Relaxed crystal structures

Rh2InAs (P21/c), relaxed in r2SCAN:
{"group": "P2_1/c", "cell": {"a": 7.448, "b": 6.366, "c": 5.729, "beta": 89.91}, "sites": [["Rh", "4e", 0.0887, 0.212, 0.4895], ["Rh", "4e", 0.3213, 0.7165, 0.0095], ["In", "4e", 0.3887, 0.1088, 0.2142], ["As", "4e", 0.1246, 0.5566, 0.2969]]}

Ru2TaIn (Fm-3m), relaxed in r2SCANh:
{"group": "Fm-3m", "cell": {"a": 6.312}, "sites": [["Ru", "8c", 0.25, 0.25, 0.25], ["In", "4a", 0, 0, 0], ["Ta", "4b", 0.5, 0.5, 0.5]]}

YInAs2 (P3m1), relaxed in r2SCAN:
{"group": "P3m1", "cell": {"a": 4.233, "c": 7.012}, "sites": [["Y", "1a", 0, 0, 0], ["As", "1b", "1/3", "2/3", 0.1911], ["In", "1b", "1/3", "2/3", 0.5533], ["As", "1c", "2/3", "1/3", 0.7261]]}

Sc2RhIn (Fm-3m), relaxed in r2SCAN:
{"group": "Fm-3m", "cell": {"a": 6.765}, "sites": [["Sc", "8c", 0.25, 0.25, 0.25], ["In", "4a", 0, 0, 0], ["Rh", "4b", 0.5, 0.5, 0.5]]}
